Relaxed surfaces of SbS2 (C2/m)

Miller indices refer to the conventional cell with roughly a = 15.3 Å, b = 3.9 Å, c = 12.2 Å, beta = 122.9°. A slab's termination, or an adsorbate's site, needn't be the most stable one. Unless it was free, the lattice is the bulk crystal's, which may come from another functional.

A (001) slab (16 S and 8 Sb atoms), relaxed in r2SCAN+rVV10 with the first 12 atoms held:
24
Lattice="3.9098 0 0 -1.9549 7.6508 0 0 0 31.4824" pbc="T T F"
S 1.955 4.125 11.912
Sb 0 2.351 12.573
S 0 6.783 12.752
S 1.955 0.868 13.899
Sb 1.955 5.3 14.078
S 0 3.526 14.74
S 0 6.705 16.742
Sb 0 0.892 17.309
S 1.955 4.152 17.634
S 1.955 2.331 18.62
Sb 0 5.591 18.945
S 1.955 7.429 19.511
S 0 0.257 7.032
Sb 1.955 2.043 7.733
S 0 5.217 7.853
S 0 3.498 9.022
Sb 1.955 6.687 9.158
S 1.955 0.854 9.869
S 0 2.866 21.526
Sb 1.955 1.081 22.259
S 1.955 5.569 22.311
S 1.955 7.245 23.546
Sb 0 4.082 23.632
S 1.955 2.336 24.384
